Relaxed structures: F-43m BP(100) on P63mc AlN(10-10)

6 cells of BP(100) on 4 of AlN(10-10), with [011] along [1-210]; the film is strained by +3.5% and −3.1% in the plane and −0.1% along its normal. The learned potential PET-MAD placed the film on the substrate, for up to three pairs of terminations. DFT then relaxed up to 6 Å on each side of the interface, with the rest of the substrate held and the rest of the film rigid, and the same atoms of each slab alone.

The interface (56 Al, 60 B, 56 N and 60 P atoms), relaxed in r2SCAN+rVV10:
232
Lattice="-6.2031 0 0 -3.1016 -9.9436 0 0 0 53.76" pbc="T T F"
N -6.205 -6.856 6.827
N -3.103 -6.856 6.827
N -6.205 -1.884 6.827
N -3.103 -1.884 6.827
Al -6.206 -5.106 7.024
Al -3.104 -5.106 7.024
Al -6.206 -0.134 7.024
Al -3.104 -0.134 7.024
Al -7.755 -7.439 7.593
Al -4.653 -7.439 7.593
Al -4.653 -2.468 7.593
Al -1.552 -2.468 7.593
N -7.757 -9.339 7.657
N -4.655 -9.339 7.657
N -4.655 -4.367 7.657
N -1.553 -4.367 7.657
N -7.755 -6.879 9.467
N -4.654 -6.879 9.467
Al -7.755 -4.994 9.503
Al -4.654 -4.994 9.503
N -4.654 -1.907 9.467
N -1.552 -1.907 9.467
Al -4.654 -0.023 9.503
Al -1.552 -0.023 9.503
Al -6.204 -7.454 10.349
Al -3.103 -7.454 10.349
Al -6.204 -2.482 10.349
Al -3.103 -2.482 10.349
N -6.205 -9.357 10.353
N -3.103 -9.357 10.353
N -6.205 -4.386 10.353
N -3.103 -4.386 10.353
N -6.203 -6.878 12.148
N -3.102 -6.878 12.148
Al -6.203 -4.98 12.148
Al -3.102 -4.98 12.148
N -6.203 -1.906 12.148
N -3.102 -1.906 12.148
Al -6.203 -0.008 12.148
Al -3.102 -0.008 12.148
N -7.754 -9.364 13.043
N -4.652 -9.364 13.043
Al -7.754 -7.466 13.043
Al -4.652 -7.466 13.043
N -4.652 -4.392 13.043
N -1.551 -4.392 13.043
Al -4.652 -2.494 13.043
Al -1.551 -2.494 13.043
N -7.754 -6.878 14.834
N -4.652 -6.878 14.834
Al -7.754 -4.98 14.834
Al -4.652 -4.98 14.834
N -4.652 -1.906 14.834
N -1.551 -1.906 14.834
Al -4.652 -0.008 14.834
Al -1.551 -0.008 14.834
N -6.203 -9.364 15.729
N -3.102 -9.364 15.729
Al -6.203 -7.466 15.729
Al -3.102 -7.466 15.729
N -6.203 -4.392 15.729
N -3.102 -4.392 15.729
Al -6.203 -2.494 15.729
Al -3.102 -2.494 15.729
N -6.203 -6.878 17.52
N -3.102 -6.878 17.52
Al -6.203 -4.98 17.52
Al -3.102 -4.98 17.52
N -6.203 -1.906 17.52
N -3.102 -1.906 17.52
Al -6.203 -0.008 17.52
Al -3.102 -0.008 17.52
N -7.754 -9.364 18.415
N -4.652 -9.364 18.415
Al -7.754 -7.466 18.415
Al -4.652 -7.466 18.415
N -4.652 -4.392 18.415
N -1.551 -4.392 18.415
Al -4.652 -2.494 18.415
Al -1.551 -2.494 18.415
Al -4.652 -9.931 20.211
N -7.753 -6.871 20.218
Al -7.753 -4.987 20.199
Al -4.652 -4.979 20.235
N -4.651 -1.922 20.194
N -1.55 -1.896 20.206
Al -4.652 -0.019 20.175
N -4.651 -6.88 20.253
N -6.239 -9.339 21.052
N -3.065 -9.34 21.052
Al -6.223 -7.455 21.141
Al -3.078 -7.455 21.141
N -6.231 -4.413 21.107
N -3.072 -4.413 21.108
Al -6.2 -2.52 21.084
Al -3.102 -2.52 21.083
N -6.159 -1.867 22.842
N -3.142 -1.866 22.841
Al -6.205 -0.013 22.813
Al -3.098 -0.013 22.812
Al -6.196 -4.954 22.941
Al -3.106 -4.954 22.942
N -6.256 -6.873 23.021
N -3.042 -6.873 23.021
N -4.652 -9.378 23.508
N -4.651 -4.36 23.602
Al -4.649 -7.586 23.723
Al -4.649 -2.583 23.709
Al -1.549 -2.188 23.682
N -7.753 -9.491 23.811
N -1.55 -4.109 23.808
Al -7.75 -7.516 23.992
B -1.54 -3.965 25.232
B -4.642 -0.024 25.185
B -4.634 -6.884 26.017
P -4.637 -1.812 25.996
P -1.536 -2.088 26.051
P -4.629 -8.665 26.282
P -7.736 -8.432 26.265
P -7.732 -5.45 26.331
P -4.634 -5.13 26.277
B -6.178 -1.906 27.235
B -3.094 -1.906 27.235
B -6.212 -8.462 27.456
B -3.052 -8.463 27.461
B -6.207 -5.23 27.485
B -3.056 -5.232 27.483
P -6.187 -0.254 28.443
P -3.081 -0.254 28.442
P -6.171 -3.518 28.466
P -3.098 -3.519 28.466
P -6.186 -6.851 28.581
P -3.079 -6.852 28.581
B -4.634 -3.527 29.644
B -1.533 -3.517 29.624
B -4.633 -0.258 29.62
B -1.532 -0.247 29.621
B -7.734 -6.864 29.715
B -4.633 -6.868 29.707
P -7.735 -8.537 30.764
P -4.634 -8.534 30.765
P -7.735 -5.187 30.765
P -4.634 -5.193 30.768
P -4.633 -1.892 30.759
P -1.532 -1.886 30.754
B -6.184 -8.518 31.92
B -3.083 -8.518 31.92
B -6.184 -5.204 31.92
B -3.083 -5.204 31.92
B -6.184 -1.889 31.92
B -3.083 -1.889 31.92
P -6.184 -6.861 33.024
P -3.082 -6.861 33.024
P -6.184 -3.546 33.024
P -3.082 -3.546 33.024
P -6.184 -0.232 33.024
P -3.082 -0.232 33.024
B -7.735 -6.861 34.182
B -4.634 -6.861 34.182
B -4.634 -3.546 34.182
B -1.532 -3.546 34.182
B -4.634 -0.232 34.182
B -1.532 -0.232 34.182
P -7.734 -8.518 35.285
P -4.633 -8.518 35.285
P -7.734 -5.203 35.285
P -4.633 -5.203 35.285
P -4.633 -1.889 35.285
P -1.531 -1.889 35.285
B -6.184 -8.518 36.444
B -3.083 -8.518 36.444
B -6.184 -5.204 36.444
B -3.083 -5.204 36.444
B -6.184 -1.889 36.444
B -3.083 -1.889 36.444
P -6.184 -6.861 37.547
P -3.082 -6.861 37.547
P -6.184 -3.546 37.547
P -3.082 -3.546 37.547
P -6.184 -0.232 37.547
P -3.082 -0.232 37.547
B -7.735 -6.861 38.706
B -4.634 -6.861 38.706
B -4.634 -3.546 38.706
B -1.532 -3.546 38.706
B -4.634 -0.232 38.706
B -1.532 -0.232 38.706
P -7.734 -8.518 39.809
P -4.633 -8.518 39.809
P -7.734 -5.203 39.809
P -4.633 -5.203 39.809
P -4.633 -1.889 39.809
P -1.531 -1.889 39.809
B -6.184 -8.518 40.967
B -3.083 -8.518 40.967
B -6.184 -5.204 40.967
B -3.083 -5.204 40.967
B -6.184 -1.889 40.967
B -3.083 -1.889 40.967
P -6.184 -6.861 42.071
P -3.082 -6.861 42.071
P -6.184 -3.546 42.071
P -3.082 -3.546 42.071
P -6.184 -0.232 42.071
P -3.082 -0.232 42.071
B -7.735 -6.859 43.224
B -4.632 -6.859 43.23
B -4.633 -3.545 43.224
B -1.53 -3.544 43.23
B -4.632 -0.23 43.23
B -1.532 -0.23 43.224
P -7.733 -8.512 44.324
P -4.632 -8.519 44.322
P -7.734 -5.204 44.322
P -4.631 -5.198 44.324
P -4.632 -1.889 44.322
P -1.529 -1.883 44.324
B -6.183 -8.513 45.491
B -3.082 -8.518 45.489
B -6.184 -5.203 45.489
B -3.081 -5.199 45.491
B -6.183 -1.884 45.491
B -3.082 -1.889 45.489
P -3.255 -6.859 46.642
P -6.356 -3.544 46.642
P -3.255 -0.23 46.642
P -5.998 -6.858 46.653
P -2.897 -3.544 46.653
P -5.998 -0.229 46.653
B -7.729 -6.857 46.94
B -4.627 -3.543 46.94
B -1.526 -0.228 46.94

The strained slab of F-43m BP(100) alone (60 B and 60 P atoms), relaxed in r2SCAN+rVV10:
120
Lattice="-6.2031 0 0 -3.1016 -9.9436 0 0 0 34.56" pbc="T T F"
B -4.63 -6.885 6.796
B -1.528 -3.571 6.796
B -4.629 -0.256 6.795
P -4.629 -8.655 6.973
P -7.732 -8.429 6.973
P -7.73 -5.34 6.972
P -4.63 -5.115 6.974
P -4.629 -2.025 6.972
P -1.528 -1.801 6.973
B -6.18 -8.538 8.238
B -3.079 -8.538 8.239
B -6.18 -5.224 8.239
B -3.078 -5.223 8.238
B -6.18 -1.909 8.238
B -3.079 -1.909 8.239
P -6.194 -6.881 9.349
P -3.065 -6.88 9.349
P -6.167 -3.566 9.349
P -3.092 -3.566 9.349
P -6.193 -0.251 9.349
P -3.065 -0.251 9.35
B -7.731 -6.881 10.518
B -4.629 -6.881 10.498
B -4.629 -3.567 10.517
B -1.528 -3.566 10.498
B -4.629 -0.252 10.498
B -1.528 -0.252 10.517
P -7.731 -8.54 11.615
P -4.629 -8.536 11.614
P -7.731 -5.222 11.614
P -4.629 -5.226 11.615
P -4.629 -1.908 11.614
P -1.528 -1.911 11.615
B -6.18 -8.538 12.772
B -3.079 -8.538 12.772
B -6.18 -5.224 12.772
B -3.079 -5.224 12.772
B -6.18 -1.909 12.772
B -3.079 -1.909 12.772
P -6.179 -6.881 13.876
P -3.078 -6.881 13.876
P -6.179 -3.566 13.876
P -3.078 -3.566 13.876
P -6.179 -0.252 13.876
P -3.078 -0.252 13.876
B -7.731 -6.881 15.034
B -4.629 -6.881 15.034
B -4.629 -3.567 15.034
B -1.528 -3.567 15.034
B -4.629 -0.252 15.034
B -1.528 -0.252 15.034
P -7.73 -8.538 16.138
P -4.628 -8.538 16.138
P -7.73 -5.224 16.138
P -4.628 -5.224 16.138
P -4.629 -1.909 16.138
P -1.527 -1.909 16.138
B -6.18 -8.538 17.296
B -3.079 -8.538 17.296
B -6.18 -5.224 17.296
B -3.079 -5.224 17.296
B -6.18 -1.909 17.296
B -3.079 -1.909 17.296
P -6.179 -6.881 18.4
P -3.078 -6.881 18.4
P -6.179 -3.566 18.4
P -3.078 -3.566 18.4
P -6.179 -0.252 18.4
P -3.078 -0.252 18.4
B -7.731 -6.881 19.558
B -4.629 -6.881 19.558
B -4.629 -3.567 19.558
B -1.528 -3.567 19.558
B -4.629 -0.252 19.558
B -1.528 -0.252 19.558
P -7.73 -8.538 20.662
P -4.628 -8.538 20.662
P -7.73 -5.224 20.662
P -4.628 -5.224 20.662
P -4.629 -1.909 20.662
P -1.527 -1.909 20.662
B -6.18 -8.538 21.82
B -3.079 -8.538 21.82
B -6.18 -5.224 21.82
B -3.079 -5.224 21.82
B -6.18 -1.909 21.82
B -3.079 -1.909 21.82
P -6.179 -6.881 22.924
P -3.078 -6.881 22.924
P -6.179 -3.566 22.924
P -3.078 -3.566 22.924
P -6.179 -0.252 22.924
P -3.078 -0.252 22.924
B -7.73 -6.879 24.077
B -4.627 -6.879 24.083
B -4.629 -3.565 24.077
B -1.526 -3.564 24.083
B -1.527 -0.25 24.077
B -4.627 -0.25 24.083
P -7.728 -8.532 25.176
P -4.628 -8.539 25.175
P -7.729 -5.224 25.175
P -4.627 -5.218 25.176
P -4.628 -1.91 25.175
P -1.525 -1.903 25.176
B -6.178 -8.533 26.343
B -3.078 -8.538 26.342
B -6.179 -5.223 26.342
B -3.077 -5.219 26.343
B -6.178 -1.904 26.343
B -3.078 -1.909 26.342
P -5.994 -6.878 27.505
P -3.25 -6.879 27.495
P -6.352 -3.564 27.495
P -2.892 -3.564 27.505
P -5.994 -0.249 27.505
P -3.25 -0.25 27.495
B -7.725 -6.877 27.792
B -4.623 -3.563 27.792
B -1.521 -0.248 27.792

The interface (56 Al, 60 B, 56 N and 60 P atoms), relaxed in r2SCAN+rVV10:
232
Lattice="-6.2031 0 0 -3.1016 -9.9436 0 0 0 56" pbc="T T F"
N -6.205 -6.856 7.292
N -3.103 -6.856 7.292
N -6.205 -1.884 7.292
N -3.103 -1.884 7.292
Al -6.206 -5.106 7.489
Al -3.104 -5.106 7.489
Al -6.206 -0.134 7.489
Al -3.104 -0.134 7.489
N -7.757 -9.339 8.122
N -4.655 -9.339 8.122
Al -7.755 -7.439 8.059
Al -4.653 -7.439 8.059
N -4.655 -4.367 8.122
N -1.553 -4.367 8.122
Al -4.653 -2.468 8.059
Al -1.552 -2.468 8.059
N -7.755 -6.879 9.932
N -4.654 -6.879 9.932
N -4.654 -1.907 9.932
N -1.552 -1.907 9.932
Al -7.755 -4.994 9.968
Al -4.654 -4.994 9.968
Al -4.654 -0.023 9.968
Al -1.552 -0.023 9.968
N -6.205 -9.357 10.818
N -3.103 -9.357 10.818
Al -6.204 -7.454 10.814
Al -3.103 -7.454 10.814
N -6.205 -4.386 10.818
N -3.103 -4.386 10.818
Al -6.204 -2.482 10.814
Al -3.103 -2.482 10.814
N -6.203 -6.878 12.613
N -3.102 -6.878 12.613
Al -6.203 -4.98 12.613
Al -3.102 -4.98 12.613
N -6.203 -1.906 12.613
N -3.102 -1.906 12.613
Al -6.203 -0.008 12.613
Al -3.102 -0.008 12.613
N -7.754 -9.364 13.508
N -4.652 -9.364 13.508
Al -7.754 -7.466 13.508
Al -4.652 -7.466 13.508
N -4.652 -4.392 13.508
N -1.551 -4.392 13.508
Al -4.652 -2.494 13.508
Al -1.551 -2.494 13.508
N -7.754 -6.878 15.299
N -4.652 -6.878 15.299
Al -7.754 -4.98 15.299
Al -4.652 -4.98 15.299
N -4.652 -1.906 15.299
N -1.551 -1.906 15.299
Al -4.652 -0.008 15.299
Al -1.551 -0.008 15.299
N -6.203 -9.364 16.194
N -3.102 -9.364 16.194
Al -6.203 -7.466 16.194
Al -3.102 -7.466 16.194
N -6.203 -4.392 16.194
N -3.102 -4.392 16.194
Al -6.203 -2.494 16.194
Al -3.102 -2.494 16.194
N -6.203 -6.878 17.985
N -3.102 -6.878 17.985
Al -6.203 -4.98 17.985
Al -3.102 -4.98 17.985
N -6.203 -1.906 17.985
N -3.102 -1.906 17.985
Al -6.203 -0.008 17.985
Al -3.102 -0.008 17.985
N -7.754 -9.364 18.88
N -4.652 -9.364 18.88
Al -7.754 -7.466 18.88
Al -4.652 -7.466 18.88
N -4.652 -4.392 18.88
N -1.551 -4.392 18.88
Al -4.652 -2.494 18.88
Al -1.551 -2.494 18.88
Al -1.55 -0.036 20.632
N -7.753 -6.871 20.678
N -4.652 -6.856 20.655
Al -4.652 -4.969 20.689
Al -1.55 -4.97 20.699
N -4.652 -1.913 20.68
N -1.55 -1.932 20.675
Al -4.652 -0.014 20.664
N -6.177 -9.337 21.507
N -3.127 -9.337 21.507
Al -6.182 -7.447 21.543
Al -3.121 -7.447 21.543
N -6.19 -4.419 21.623
N -3.114 -4.419 21.623
Al -6.197 -2.52 21.589
Al -3.107 -2.52 21.589
Al -6.13 -9.881 23.271
Al -3.173 -9.881 23.271
N -6.244 -1.825 23.327
N -3.059 -1.825 23.327
N -6.2 -6.973 23.37
N -3.103 -6.973 23.37
Al -6.254 -5.041 23.453
Al -3.05 -5.041 23.453
N -7.753 -9.607 24.116
Al -7.753 -7.727 24.116
N -1.55 -4.334 24.219
Al -1.55 -2.51 24.232
Al -4.652 -1.639 24.287
N -4.651 -9.291 24.358
Al -4.651 -7.276 24.433
N -4.652 -4.805 24.437
P -4.652 -3.596 25.625
P -1.55 -0.52 25.674
P -7.753 -6.788 26.15
B -6.124 -6.893 27.155
B -3.18 -6.893 27.154
B -5.621 -3.628 27.259
B -3.682 -3.628 27.26
B -2.53 -0.308 27.268
B -0.569 -0.308 27.268
P -6.131 -8.591 28.163
P -3.172 -8.591 28.163
P -6.109 -5.26 28.214
P -3.194 -5.26 28.213
P -6.196 -1.968 28.163
P -3.107 -1.969 28.164
B -7.753 -8.601 29.274
B -7.753 -5.252 29.293
B -1.55 -2.049 29.341
B -4.652 -8.542 29.411
B -4.651 -1.875 29.35
B -4.652 -5.286 29.463
P -7.753 -6.93 30.408
P -1.55 -0.324 30.442
P -4.652 -6.926 30.528
P -4.652 -3.58 30.469
P -1.55 -3.641 30.47
P -4.652 -0.269 30.459
B -6.223 -6.929 31.625
B -3.081 -6.929 31.625
B -6.2 -3.611 31.625
B -3.103 -3.611 31.625
B -6.207 -0.292 31.613
B -3.096 -0.292 31.613
P -6.203 -8.583 32.727
P -3.101 -8.583 32.727
P -6.203 -5.269 32.727
P -3.101 -5.269 32.727
P -6.203 -1.954 32.727
P -3.101 -1.954 32.727
B -7.754 -8.583 33.885
B -4.653 -8.583 33.885
B -7.754 -5.269 33.885
B -4.653 -5.269 33.885
B -4.653 -1.954 33.885
B -1.551 -1.954 33.885
P -7.753 -6.926 34.989
P -4.652 -6.926 34.989
P -4.652 -3.611 34.989
P -1.55 -3.611 34.989
P -4.652 -0.297 34.989
P -1.55 -0.297 34.989
B -6.203 -6.926 36.147
B -3.102 -6.926 36.147
B -6.203 -3.611 36.147
B -3.102 -3.611 36.147
B -6.203 -0.297 36.147
B -3.102 -0.297 36.147
P -6.203 -8.583 37.251
P -3.101 -8.583 37.251
P -6.203 -5.269 37.251
P -3.101 -5.269 37.251
P -6.203 -1.954 37.251
P -3.101 -1.954 37.251
B -7.754 -8.583 38.409
B -4.653 -8.583 38.409
B -7.754 -5.269 38.409
B -4.653 -5.269 38.409
B -4.653 -1.954 38.409
B -1.551 -1.954 38.409
P -7.753 -6.926 39.513
P -4.652 -6.926 39.513
P -4.652 -3.611 39.513
P -1.55 -3.611 39.513
P -4.652 -0.297 39.513
P -1.55 -0.297 39.513
B -6.203 -6.926 40.671
B -3.102 -6.926 40.671
B -6.203 -3.611 40.671
B -3.102 -3.611 40.671
B -6.203 -0.297 40.671
B -3.102 -0.297 40.671
P -6.203 -8.583 41.775
P -3.101 -8.583 41.775
P -6.203 -5.269 41.775
P -3.101 -5.269 41.775
P -6.203 -1.954 41.775
P -3.101 -1.954 41.775
B -7.754 -8.583 42.933
B -4.653 -8.583 42.933
B -7.754 -5.269 42.933
B -4.653 -5.269 42.933
B -4.653 -1.954 42.933
B -1.551 -1.954 42.933
P -7.753 -6.925 44.012
P -4.651 -3.611 44.012
P -1.55 -0.296 44.012
P -4.652 -6.925 44.058
P -1.55 -3.611 44.058
P -4.652 -0.296 44.058
B -6.246 -6.924 45.192
B -3.057 -6.924 45.191
B -6.159 -3.609 45.191
B -3.144 -3.609 45.192
B -6.246 -0.295 45.192
B -3.057 -0.294 45.191
P -6.2 -8.582 46.315
P -3.1 -8.578 46.317
P -6.202 -5.264 46.317
P -3.098 -5.267 46.315
P -6.2 -1.953 46.315
P -3.1 -1.949 46.317
B -7.75 -9.063 47.32
B -4.651 -8.096 47.322
B -4.649 -5.749 47.32
B -1.55 -4.782 47.322
B -1.547 -2.434 47.32
B -4.651 -1.467 47.322
P -4.681 -6.92 48.756
P -1.579 -3.606 48.756
P -4.681 -0.291 48.756

The strained slab of F-43m BP(100) alone (60 B and 60 P atoms), relaxed in r2SCAN+rVV10:
120
Lattice="-6.2031 0 0 -3.1016 -9.9436 0 0 0 38.4" pbc="T T F"
P -7.754 -7.502 7.762
P -4.652 -4.187 7.762
P -1.551 -0.873 7.762
B -6.645 -6.973 9.152
B -2.66 -6.973 9.152
B -5.761 -3.658 9.152
B -3.544 -3.658 9.152
B -2.66 -0.344 9.152
B -0.442 -0.344 9.152
P -6.141 -8.622 10.134
P -3.163 -8.622 10.133
P -6.265 -5.307 10.133
P -3.04 -5.308 10.133
P -6.141 -1.993 10.133
P -3.163 -1.993 10.133
B -7.754 -8.649 11.262
B -4.652 -5.334 11.262
B -1.551 -2.02 11.262
B -4.652 -8.559 11.355
B -7.754 -5.245 11.354
B -4.652 -1.93 11.354
P -7.754 -6.953 12.399
P -4.652 -6.936 12.441
P -4.652 -3.638 12.398
P -1.551 -3.622 12.441
P -4.652 -0.307 12.441
P -1.551 -0.324 12.398
B -6.212 -6.943 13.576
B -3.093 -6.943 13.575
B -6.194 -3.629 13.575
B -3.11 -3.629 13.575
B -6.212 -0.314 13.575
B -3.093 -0.314 13.575
P -6.203 -8.601 14.681
P -3.101 -8.601 14.681
P -6.203 -5.287 14.681
P -3.101 -5.287 14.681
P -6.203 -1.972 14.681
P -3.101 -1.972 14.681
B -7.755 -8.601 15.839
B -4.653 -8.601 15.839
B -7.755 -5.287 15.839
B -4.653 -5.287 15.839
B -4.653 -1.972 15.839
B -1.551 -1.972 15.839
P -7.754 -6.944 16.943
P -4.652 -6.944 16.943
P -4.652 -3.63 16.943
P -1.551 -3.63 16.943
P -4.652 -0.315 16.943
P -1.551 -0.315 16.943
B -6.204 -6.944 18.101
B -3.102 -6.944 18.101
B -6.204 -3.63 18.101
B -3.102 -3.63 18.101
B -6.204 -0.315 18.101
B -3.102 -0.315 18.101
P -6.203 -8.601 19.205
P -3.101 -8.601 19.205
P -6.203 -5.287 19.205
P -3.101 -5.287 19.205
P -6.203 -1.972 19.205
P -3.101 -1.972 19.205
B -7.755 -8.601 20.363
B -4.653 -8.601 20.363
B -7.755 -5.287 20.363
B -4.653 -5.287 20.363
B -4.653 -1.972 20.363
B -1.551 -1.972 20.363
P -7.754 -6.944 21.467
P -4.652 -6.944 21.467
P -4.652 -3.63 21.467
P -1.551 -3.63 21.467
P -4.652 -0.315 21.467
P -1.551 -0.315 21.467
B -6.204 -6.944 22.625
B -3.102 -6.944 22.625
B -6.204 -3.63 22.625
B -3.102 -3.63 22.625
B -6.204 -0.315 22.625
B -3.102 -0.315 22.625
P -6.203 -8.601 23.729
P -3.101 -8.601 23.729
P -6.203 -5.287 23.729
P -3.101 -5.287 23.729
P -6.203 -1.972 23.729
P -3.101 -1.972 23.729
B -7.755 -8.601 24.887
B -4.653 -8.601 24.887
B -7.755 -5.287 24.887
B -4.653 -5.287 24.887
B -4.653 -1.972 24.887
B -1.551 -1.972 24.887
P -7.753 -6.944 25.966
P -4.652 -6.943 26.012
P -4.652 -3.629 25.966
P -1.551 -3.629 26.012
P -4.652 -0.314 26.012
P -1.55 -0.315 25.966
B -6.246 -6.942 27.147
B -3.058 -6.942 27.145
B -6.159 -3.627 27.145
B -3.144 -3.628 27.147
B -6.246 -0.313 27.147
B -3.058 -0.313 27.145
P -6.2 -8.6 28.27
P -3.1 -8.597 28.272
P -6.202 -5.282 28.272
P -3.099 -5.286 28.27
P -6.2 -1.971 28.27
P -3.101 -1.968 28.272
B -7.751 -9.082 29.275
B -4.652 -8.114 29.276
B -4.649 -5.767 29.275
B -1.55 -4.8 29.276
B -1.548 -2.453 29.275
B -4.652 -1.485 29.276
P -4.681 -6.939 30.711
P -1.579 -3.624 30.711
P -4.681 -0.31 30.711
